Relaxed structures: In0.375Ga0.625As/In0.75Ga0.25As0.125P0.875 on In0.375Ga0.625As(001)

Each layer is strained to the substrate's lattice, and an alloy is one quasirandom cell.

Bulk In0.75Ga0.25As0.125P0.875, strained in its (001) plane (2 As, 4 Ga, 12 In and 14 P atoms), relaxed in r2SCAN+rVV10:
32
Lattice="8.2222 0 0 0 8.2222 0 0 0 11.5566" pbc="T T T"
In 4.218 4.131 0.713
In 8.118 4.134 0.697
In 8.157 8.193 0.738
In 4.169 8.2 0.754
As 2.051 4.128 2.121
P 2.056 8.2 2.151
P 6.175 4.114 2.336
P 6.158 8.213 2.357
In 2.032 2.03 3.638
Ga 6.188 2.067 3.626
Ga 6.157 6.148 3.649
In 2.077 6.186 3.67
P 8.107 2.05 5.013
P 8.12 6.171 4.979
As 4.222 2.147 5.101
P 4.221 6.076 5.063
In 8.174 4.132 6.476
Ga 4.171 4.179 6.513
In 4.165 8.162 6.52
In 8.157 8.202 6.484
P 2.153 4.125 7.812
P 2.042 8.219 7.901
P 6.08 4.222 7.956
P 6.171 8.118 8.043
In 2.075 2.081 9.353
In 6.148 2.072 9.352
In 2.066 6.149 9.368
Ga 6.154 6.159 9.366
P 8.102 6.16 10.731
P 4.126 2.046 10.849
P 8.207 2.054 10.817
P 4.23 6.175 10.76

A superlattice of the two layers (28 As, 21 Ga, 27 In and 20 P atoms), relaxed in r2SCAN:
96
Lattice="8.2222 0 0 0 8.2222 0 0 0 34.7893" pbc="T T T"
Ga 8.174 4.155 0.64
Ga 4.152 4.193 0.675
Ga 4.167 8.133 0.715
In 8.171 8.195 0.726
As 2.047 4.211 1.991
As 6.169 4.207 2.084
As 2.167 8.116 2.125
As 6.056 8.121 2.24
In 2.102 2.094 3.541
In 6.123 2.101 3.619
Ga 2.082 6.12 3.553
Ga 6.141 6.115 3.619
As 0.016 6.156 4.926
As 4.096 6.053 5.029
As 0.023 2.047 5.084
As 4.088 2.163 5.212
In 0.008 4.143 6.594
Ga 4.102 4.152 6.599
In 0.008 8.174 6.599
In 4.102 8.178 6.593
As 2.161 4.128 8.084
As 6.061 4.129 8.072
As 2.059 8.215 8.205
As 6.163 8.216 8.191
Ga 2.093 2.1 9.508
Ga 6.127 2.099 9.506
Ga 2.091 6.132 9.501
Ga 6.128 6.134 9.5
As 0.002 2.179 10.835
As 0.003 6.058 10.789
As 4.105 6.159 10.912
As 4.106 2.064 10.96
Ga 4.106 4.144 12.329
Ga 0.003 4.152 12.302
In 0.016 8.203 12.262
Ga 4.1 8.19 12.31
As 2.048 4.195 13.713
As 6.173 4.2 13.683
As 6.084 8.134 13.72
As 2.142 8.143 13.776
In 6.155 2.057 15.181
Ga 2.071 6.155 15.21
Ga 6.15 6.167 15.16
In 2.067 2.074 15.257
As 4.14 6.156 16.59
As 8.192 6.192 16.553
As 8.186 2.023 16.774
As 4.148 2.056 16.794
In 8.123 4.17 18.213
In 4.209 4.16 18.275
In 4.158 8.165 18.289
In 8.172 8.153 18.315
As 2.038 4.131 19.67
P 2.067 8.187 19.719
P 6.187 4.138 19.87
P 6.149 8.185 19.899
Ga 6.192 2.066 21.148
In 2.033 2.03 21.183
Ga 6.158 6.145 21.213
In 2.078 6.176 21.234
P 8.103 2.047 22.549
P 8.12 6.169 22.538
As 4.228 2.149 22.634
P 4.222 6.07 22.62
In 8.172 4.125 24.023
In 8.156 8.205 24.031
Ga 4.172 4.174 24.059
In 4.164 8.167 24.059
P 2.154 4.12 25.355
P 2.043 8.22 25.444
P 6.078 4.218 25.5
P 6.169 8.117 25.586
In 2.078 2.08 26.896
In 6.147 2.07 26.893
In 2.069 6.147 26.909
Ga 6.154 6.157 26.907
P 8.102 6.149 28.269
P 4.232 6.18 28.305
P 4.128 2.038 28.391
P 8.207 2.066 28.352
In 4.217 4.127 29.799
In 8.112 4.131 29.81
In 8.158 8.196 29.804
In 4.176 8.202 29.867
As 2.061 4.129 31.215
P 2.036 8.204 31.231
P 6.19 0.001 31.449
P 6.155 4.109 31.439
In 2.024 2.026 32.723
Ga 6.196 2.065 32.741
In 2.068 6.196 32.75
Ga 6.163 6.158 32.729
P 8.121 2.14 34.138
P 8.117 6.094 34.073
P 4.221 6.18 34.127
As 4.204 2.037 34.199
